Relaxed structures: amorphous Al83Sr17 oxide

A learned potential made each cell by melting and quenching, and DFT then relaxed it at 0 K.

A cell of the glass, with its volume free (Al34O58Sr7), relaxed in r2SCAN+rVV10:
99
Lattice="10.6824 0 0 0 10.6824 0 0 0 10.6824" pbc="T T T"
O 4.508 7.392 0.132
Al 0.365 1.633 0.372
Al 4.593 3.739 0.447
O 1.535 9.051 0.619
O 9.228 8.905 0.691
Al 4.811 9.124 0.667
O 0.177 4.934 0.779
Sr 7.69 0.139 0.871
O 9.553 2.302 0.878
O 4.041 0.033 0.971
O 6.048 2.774 0.953
Sr 2.075 6.616 1.101
Al 3.318 1.669 1.433
O 8.156 4.548 1.449
O 5.403 5.189 1.355
Al 0.064 8.911 1.533
O 3.171 3.702 1.58
O 1.576 1.31 1.679
Al 9.754 3.877 1.672
O 6.109 8.654 1.711
Sr 8.353 6.943 1.799
Al 5.25 6.948 1.862
Al 6.627 4.034 2.083
O 0.192 7.404 2.427
O 3.731 7.453 2.625
O 10.679 10.151 2.794
O 3.888 2.017 3.142
O 8.136 0.191 3.18
O 6.393 6.619 3.164
Al 1.359 0.448 3.259
O 10.18 3.763 3.316
Al 3.318 3.707 3.367
O 6.517 3.913 3.852
O 8.835 8.057 3.873
Al 9.337 9.754 3.91
O 4.127 5.135 3.968
O 2.777 10.415 4.012
Al 3.381 6.775 4.172
Al 10.652 7.367 4.19
Al 4.132 0.803 4.377
Al 5.801 5.542 4.36
O 1.691 6.58 4.471
Sr 6.476 8.663 4.487
O 0.679 1.439 4.613
Al 10.056 2.711 4.615
O 5.798 0.458 4.724
Al 7.503 0.845 4.673
O 2.15 3.763 4.707
O 8.362 2.347 5.091
O 0.047 8.935 5.153
O 10.174 5.998 5.295
O 4.633 7.215 5.311
Al 1.144 5.153 5.484
O 8.421 10.223 5.526
Al 7.254 3.758 5.621
O 7.014 5.675 5.58
O 3.469 1.577 5.841
Al 1.758 2.405 5.84
O 0.182 3.538 6.05
Al 8.626 6.045 6.172
Al 9.458 9.095 6.403
Sr 1.835 10.095 6.432
O 5.937 3.135 6.531
O 8.485 4.38 6.858
O 8.693 7.621 6.898
O 2.085 5.553 6.996
Al 4.538 7.741 6.987
Al 4.637 2.207 7.063
O 5.775 8.963 7.125
O 1.298 1.671 7.372
O 2.897 8.197 7.382
Al 9.869 3.529 7.539
O 10.28 9.992 7.622
O 3.351 3.166 7.894
O 4.615 6.349 8.06
Al 1.877 6.959 8.129
O 5.116 0.946 8.221
O 9.157 2.171 8.336
Al 3.498 4.899 8.292
Al 6.216 10.162 8.292
Al 9.455 0.495 8.589
O 10.222 4.768 8.715
Al 2.254 1.982 8.802
O 7.869 10.397 8.854
O 0.799 8.031 8.979
O 2.549 0.142 9.166
Sr 8.946 7.803 9.247
O 2.19 5.578 9.44
Sr 7.675 3.919 9.648
O 4.775 4.586 9.614
Al 5.408 6.288 9.694
Al 1.215 9.641 9.693
Al 4.223 0.49 9.822
O 7.126 6.346 9.82
O 5.418 9.815 9.842
O 1.18 2.792 9.945
Al 0.765 4.528 9.895
O 10.641 0.272 9.984
O 3.72 2.141 10.357

A cell of the glass, with its volume free (Al34O58Sr7), relaxed in r2SCAN+rVV10:
99
Lattice="10.6858 0 0 0 10.6858 0 0 0 10.6858" pbc="T T T"
O 1.884 1.347 0.071
Al 3.137 2.545 0.175
O 7.048 1.275 0.271
O 4.401 8.068 0.324
O 10.562 5.172 0.446
O 7.56 5.998 0.406
O 2.863 6.287 0.398
O 9.795 1.203 0.458
Al 5.474 9.471 0.498
Al 7.211 4.312 0.595
Al 9.23 6.373 0.713
Al 1.581 5.207 1.049
O 1.842 9.117 1.054
O 4.355 10.678 1.143
Al 8.418 1.791 1.282
Al 0.295 8.288 1.345
O 8.421 3.495 1.535
O 5.737 4.187 1.496
Al 2.904 7.736 1.464
O 3.59 2.461 1.832
O 9.753 9.399 1.883
Sr 5.754 6.538 2.02
O 6.28 9.303 2.109
O 1.278 6.94 2.189
Sr 2.021 0.647 2.479
O 1.451 4.204 2.471
O 9.197 6.633 2.452
Al 5.011 3.061 2.588
Al 5.256 0.012 2.679
O 8.611 1.129 2.993
O 5.966 1.62 3.12
O 3.601 7.504 3.078
Al 9.475 10.273 3.312
Sr 9.87 4.283 3.537
Al 2.46 3.827 3.816
O 4.24 3.832 3.929
Al 2.05 7.02 3.981
Al 9.29 7.455 3.962
O 0.368 10.394 4.032
Al 7.414 1.842 4.135
O 4.403 10.234 4.152
O 5.907 5.796 4.436
O 8.548 9.098 4.392
O 0.297 7.641 4.493
O 1.916 2.367 4.553
O 7.629 3.49 4.626
O 2.545 5.44 4.685
Sr 5.857 8.229 4.771
O 8.566 6.284 5.037
Al 4.344 5.135 5.151
Al 7.29 5.102 5.297
Al 0.928 9.296 5.286
O 7.578 0.71 5.514
O 2.356 8.145 5.508
Al 3.815 10.473 5.779
O 10.471 4.306 5.957
Al 8.419 9.736 6.137
O 2.052 10.546 6.137
Al 2.055 1.77 6.192
O 3.96 1.412 6.293
O 4.393 6.585 6.312
O 10.241 9.351 6.496
O 4.763 4.107 6.639
O 0.274 1.591 6.682
Sr 10.429 6.485 6.848
O 7.193 8.73 6.844
Al 3.365 7.866 6.917
O 4.553 9.268 6.912
Al 7.609 1.464 7.126
Al 10.249 3.12 7.15
O 6.941 5.275 7.087
O 8.478 2.94 7.384
Al 10.468 0.123 7.479
Al 4.42 2.564 7.511
O 2.572 2.904 7.644
Al 5.233 5.636 7.609
O 8.672 0.173 7.699
O 6.1 1.747 7.933
Al 5.96 8.741 8.079
Al 7.848 4.353 8.266
O 1.166 5.375 8.42
O 5.46 7.15 8.635
O 2.827 7.855 8.557
Al 2.503 4.336 8.702
O 9.193 5.297 8.72
O 4.011 5.226 8.863
O 10.63 2.961 8.979
O 0.391 0.01 9.064
Al 10.634 4.686 9.461
O 4.363 2.306 9.568
O 6.925 3.689 9.628
O 6.185 9.637 9.578
Al 6.12 2.065 9.71
Al 3.866 6.871 9.653
Sr 2.716 10.047 9.682
Al 0.336 1.537 9.999
Sr 8.764 9.809 10.227
O 2.159 3.946 10.426
O 10.032 7.735 10.642

A cell of the glass, with its volume free (Al34O58Sr7), relaxed in r2SCAN+rVV10:
99
Lattice="10.6098 0 0 0 10.6098 0 0 0 10.6098" pbc="T T T"
O 3.072 2.546 0.014
Al 7.154 1.659 0.065
O 9.707 8.828 0.775
O 4.601 0.18 0.896
Al 10.264 10.545 0.909
O 6.696 9.103 1.03
Al 2.984 7.38 1.45
Al 2.906 10.434 1.543
Al 5.659 5.866 1.557
O 6.662 1.493 1.741
O 1.162 9.931 1.661
Sr 2.524 3.942 1.82
Sr 9.344 4.26 1.82
O 6.646 4.415 1.805
O 3.935 5.984 1.919
O 1.353 7.081 1.982
Al 5.984 10.465 2.035
O 9.436 0.765 2.192
Al 0.08 8.273 2.248
Al 7.581 8.294 2.353
O 3.529 8.819 2.408
O 2.84 1.209 2.698
O 6.349 7.025 2.738
O 9.034 7.344 2.749
Al 6.449 2.983 2.784
O 0.488 3.285 2.995
O 7.388 9.848 3.216
O 4.83 3.11 3.502
O 5.074 0.075 3.646
Al 8.33 0.726 3.569
Sr 0.739 0.978 3.763
Al 4.088 1.524 3.853
O 7.698 2.395 3.89
O 0.204 8.842 3.918
Al 4.281 9.126 3.986
O 2.431 4.543 4.381
Al 9.028 6.571 4.386
Al 0.711 4.117 4.495
O 10.463 5.631 4.467
Al 6.105 6.507 4.468
Sr 1.966 7.035 4.484
O 7.61 5.584 4.627
O 5.255 8.002 4.899
O 9.273 0.293 5.026
Al 3.885 3.946 5.14
O 3.012 9.504 5.091
Al 9.793 9.251 5.289
O 5.049 5.315 5.38
O 3.763 2.118 5.482
O 8.802 7.829 5.594
O 0.055 3.067 5.732
Sr 8.206 3.525 6.058
O 1.595 0.947 6.315
O 0.459 9.055 6.547
Al 2.028 9.866 6.453
O 1.837 6.636 6.816
O 3.243 4.006 6.941
Sr 5.304 9.698 6.859
Al 0.277 1.941 7.012
Al 2.877 2.197 7.099
Al 5.545 5.53 7.106
O 6.752 1.35 7.2
O 6.916 6.558 7.288
O 7.864 9.445 7.321
Al 8.233 7.715 7.41
Al 0.668 7.63 7.616
O 6.138 3.978 7.666
Al 2.709 5.486 7.801
O 2.899 9.338 7.844
Al 8.047 0.425 7.909
O 9.44 1.489 7.895
O 9.747 6.93 7.989
O 4.108 1.455 8.148
Al 5.662 2.359 8.094
O 4.297 6.268 8.126
O 1.466 2.346 8.279
O 9.697 4.016 8.468
O 5.512 8.832 9.053
O 1.809 5.424 9.241
O 0.755 8.376 9.272
Sr 7.661 5.24 9.426
O 8.113 7.906 9.436
Al 9.72 2.519 9.497
Al 0.232 4.871 9.543
Al 4.733 7.333 9.505
Al 2.326 9.165 9.467
O 7.642 0.215 9.703
O 5.714 2.14 9.847
Al 9.804 7.649 9.938
Al 6.992 9.137 9.915
Al 1.545 1.957 10.028
Al 4.139 1.262 10.106
O 2.533 0.162 10.218
O 10.592 1.015 10.19
O 3.273 7.937 10.387
O 8.321 2.886 10.474
O 5.778 6.373 10.513
O 0.442 3.392 10.563
O 9.853 5.966 10.552

A cell of the glass, with its volume free (Al34O58Sr7), relaxed in r2SCAN+rVV10:
99
Lattice="10.781 0 0 0 10.781 0 0 0 10.781" pbc="T T T"
Al 2.322 4.693 0.041
O 10.151 6.277 0.044
Al 0.9 7.218 0.027
O 7.833 5.061 0.237
O 5.831 9.819 0.219
Al 4.106 9.917 0.237
O 8.193 8.027 0.434
O 3.584 5.687 0.719
O 9.495 10.581 0.776
Al 8.514 1.202 0.938
Al 8.697 6.433 1.04
Sr 5.314 3.936 1.097
O 9.598 2.663 1.275
O 1.297 4.163 1.385
O 1.791 1.55 1.584
O 5.01 1.494 1.727
O 1.489 7.393 1.657
O 3.294 10.179 1.806
Al 3.142 6.767 2.013
Sr 0.822 9.876 2.045
Al 0.287 2.46 2.258
Al 3.379 1.239 2.395
O 7.683 0.956 2.464
O 9.09 6.075 2.734
O 4.304 7.812 2.657
Al 6.019 0.796 2.935
Al 2.202 4.08 2.928
O 3.614 3.049 3.042
O 10.451 0.945 3.191
Al 3.991 9.416 3.321
O 2.749 5.664 3.381
O 5.753 9.91 3.352
Al 8.842 0.452 3.67
O 0.776 3.405 3.724
Sr 0.535 6.318 3.906
O 6.773 7.048 3.859
O 3.486 0.438 3.968
O 8.454 9.51 4.108
Al 8.182 6.193 4.229
Al 6.766 8.757 4.188
O 5.847 1.698 4.517
O 0.411 8.775 4.495
Al 4.533 2.944 4.576
O 3.155 8.779 4.754
O 5.41 4.395 4.931
O 8.528 1.35 5.101
Sr 4.436 6.693 5.097
Al 9.632 8.849 5.286
O 9.248 7.127 5.412
Sr 0.067 1.759 5.58
O 3.128 2.46 5.588
O 8.185 5.006 5.633
Al 3.255 0.663 5.7
Al 1.729 9.051 5.667
O 6.033 8.691 5.754
Al 7.023 1.514 5.917
Al 6.597 4.405 6.229
O 1.715 10.75 6.189
O 2.331 5.284 6.307
Al 2.487 3.607 6.811
Al 9.144 6.036 6.832
O 9.682 9.596 6.797
O 4.422 0.221 6.887
O 6.712 2.85 6.944
Al 5.667 9.785 7.016
O 7.05 0.16 7.106
O 1.775 8.05 7.112
O 0.964 3.026 7.417
O 6.073 5.579 7.425
O 10.774 5.953 7.538
Al 1.865 6.371 7.627
O 3.859 3.498 7.841
Al 8.675 10.594 7.782
O 9.558 1.293 7.951
Al 4.665 4.91 8.31
O 3.657 6.38 8.364
O 8.52 5.897 8.495
O 5.495 8.933 8.515
Al 10.711 2.357 8.662
Sr 1.73 10.04 8.664
Sr 5.421 1.813 8.938
Al 10.257 5.498 9.206
O 8.223 9.591 9.211
Al 6.945 5.626 9.314
Al 4.483 7.659 9.261
O 9.946 3.77 9.491
O 5.748 4.341 9.583
O 1.423 5.842 9.626
O 0.885 1.407 9.733
O 6.068 7.046 9.92
Al 6.771 8.745 10.028
O 3.442 0.5 10.097
O 3.295 8.519 10.211
O 0.248 8.752 10.271
O 3.179 3.234 10.46
Al 9.345 9.21 10.53
Al 2.317 1.74 10.604
O 7.596 2.184 10.58
Al 8.725 3.526 10.76

A cell of the glass, with its volume free (Al34O58Sr7), relaxed in r2SCAN+rVV10:
99
Lattice="10.64 0 0 0 10.64 0 0 0 10.64" pbc="T T T"
Al 1.648 3.376 0.179
Al 4.599 6.65 0.172
Al 1.375 7.775 0.213
O 8.439 5.661 0.31
O 8.26 8.841 0.311
O 2.358 1.814 0.36
O 7.192 3.248 0.377
O 10.602 3.848 0.475
Al 3.772 1.013 0.925
O 2.617 4.577 0.945
O 5.23 5.117 1.131
Al 10.018 5.4 1.072
O 0.468 6.712 1.17
Al 3.577 9.046 1.174
O 7.474 0.693 1.317
O 4.854 2.335 1.315
Al 7.013 4.83 1.285
O 9.995 10.38 1.294
O 1.791 9.17 1.468
Al 4.061 3.898 1.658
Al 6.543 2.11 1.838
O 4.522 7.641 1.802
Sr 9.552 2.189 1.905
Al 8.193 9.781 2.015
O 7.114 6.398 2.293
O 3.975 10.459 2.306
Al 0.827 10.314 2.45
O 7.285 3.594 2.694
O 6.563 9.216 2.74
O 1.063 1.403 2.759
O 9.727 5.213 2.762
Al 5.916 7.547 2.881
Sr 1.63 5.615 3
O 9.017 8.179 3.022
O 3.411 3.65 3.279
Al 8.601 6.473 3.261
Al 5.349 10.333 3.402
O 6.029 1.312 3.558
O 8.948 0.102 3.664
Al 2.135 2.42 3.799
O 0.641 9.481 4.155
Al 9.53 9.182 4.347
Al 7.691 3.992 4.369
O 1.139 3.698 4.52
O 5.541 7.22 4.54
O 8.063 5.638 4.686
O 2.784 1.236 4.8
O 9.1 2.882 4.798
O 1.787 7.076 4.86
O 4.824 9.715 4.987
Al 8.914 1.139 5.09
Al 6.102 1.761 5.285
O 6.358 3.47 5.325
Sr 4.28 4.998 5.339
Al 1.52 8.705 5.522
Al 10.511 3.674 5.669
Al 3.643 0.213 5.802
O 8.754 8.661 5.785
O 7.404 0.754 5.89
Al 5.405 8.233 5.994
Al 1.073 6.273 6.259
O 9.726 0.377 6.433
O 4.902 1.281 6.426
O 10.265 5.282 6.386
O 2.701 9.54 6.49
Sr 7.785 6.623 6.749
Al 8.074 9.932 6.828
O 0.58 7.909 6.919
O 2.398 5.498 6.991
O 5.293 6.68 7.014
O 0.1 2.7 7.118
O 6.533 9.054 7.149
O 4.501 3.944 7.492
Al 4.501 2.261 7.828
O 2.918 1.501 7.913
Al 9.626 1.238 8.007
Al 1.414 2.257 8.204
Al 5.287 5.355 8.207
Al 10.602 7.609 8.524
O 8.489 2.424 8.603
O 6.897 4.712 8.599
Al 2.433 5.362 8.711
O 8.732 10.306 8.654
Sr 9.655 4.499 8.779
O 8.956 7.139 8.813
Sr 2.347 10.035 8.879
O 0.407 1.036 9.045
O 5.697 1.864 9.03
O 1.694 3.763 9.082
O 1.078 6.438 9.228
Al 6.984 3.027 9.27
O 4.022 5.671 9.405
Sr 6.324 10.087 9.574
O 0.337 8.836 9.749
O 6.127 7.288 10.105
Al 7.858 7.223 10.249
Al 9.599 9.862 10.234
O 3.106 7.816 10.488
O 4.113 10.26 10.522

A cell of the glass, with its volume free (Al34O58Sr7), relaxed in r2SCAN+rVV10:
99
Lattice="10.8398 0 0 0 10.8398 0 0 0 10.8398" pbc="T T T"
O 8.802 1.383 0.3
Al 8.419 10.291 0.265
O 3.828 2.456 0.352
O 7.272 8.96 0.516
Al 2.767 3.791 0.732
Al 6.906 4.272 0.675
Al 5.554 8.957 0.827
Al 0.162 9.871 0.792
O 0.959 0.615 1.079
O 1.198 8.494 1.126
Sr 3.413 0.266 1.224
O 4.652 7.53 1.178
Sr 8.678 7.052 1.378
Al 4.961 5.925 1.505
O 0.338 5.647 1.623
O 3.435 5.108 1.683
O 9.491 9.92 1.748
Al 8.707 2.172 1.853
O 1.782 3.247 2.089
O 7.522 3.386 2.065
O 5.329 10.031 2.17
O 6.466 5.554 2.309
Al 0.913 7.161 2.286
O 10.265 2.722 2.45
Al 0.97 1.679 2.617
Al 10.678 4.457 2.808
O 8.179 0.941 2.995
O 10.313 7.64 3.138
Al 2.608 4.821 3.262
O 2.348 6.775 3.314
Al 9.452 10.592 3.348
O 2.499 1.161 3.597
Al 7.35 4.658 3.598
O 9.158 5.042 3.572
O 0.229 0.337 3.703
Al 5.1 10.096 3.872
O 5.249 1.097 3.953
Al 6.95 1.585 4.117
O 3.82 3.864 4.075
O 1.036 4.68 4.162
O 3.411 9.585 4.182
Al 3.818 2.152 4.341
O 7.034 3.231 4.578
Al 2.734 7.968 4.553
Al 1.776 10.541 4.563
Al 10.376 8.251 4.729
O 9.132 9.507 4.696
O 1.183 8.815 4.854
O 6.255 9.259 4.89
O 7.333 5.768 5.158
Al 9.077 5.612 5.321
O 7.631 0.801 5.488
Al 7.687 9.941 5.619
O 0.908 2.459 5.831
Al 0.857 4.167 5.845
O 3.524 7.134 5.841
O 9.986 7.037 5.905
O 3.793 1.999 6.081
O 10.01 4.455 6.229
O 1.758 0.017 6.331
Sr 9.341 2.156 6.619
Sr 5.816 3.401 6.593
Sr 5.941 7.469 6.634
Al 2.203 1.693 6.688
O 2.207 4.679 7.01
Al 2.811 6.376 7.225
O 7.895 9.714 7.342
Al 10.567 7.207 7.644
O 10.516 8.978 7.673
O 5.279 9.629 7.753
Al 0.961 10.214 7.787
O 7.085 1.752 7.904
O 1.436 7.056 7.989
Al 6.505 0.043 8.157
O 10.447 0.555 8.197
O 6.82 5.187 8.277
O 2.062 2.165 8.357
O 4.154 6.357 8.402
Al 2.643 3.784 8.537
Al 9.284 10.029 8.513
O 9.46 6.327 8.589
O 4.438 3.69 8.714
O 2.317 9.914 8.854
Al 4.062 10.17 8.898
O 9.029 3.26 8.987
O 4.956 0.847 9.111
Al 8.47 5.004 9.073
Al 5.298 5.235 9.107
O 7.783 0.023 9.483
Al 7.879 1.975 9.538
Al 4.946 2.391 9.87
Sr 0.243 2.248 10.009
O 2.023 4.307 10.075
Sr 2.682 7.58 10.218
O 9.91 9.668 10.214
O 6.564 2.809 10.429
O 4.355 9.482 10.475
O 5.441 5.127 10.832
O 8.207 5.169 10.809
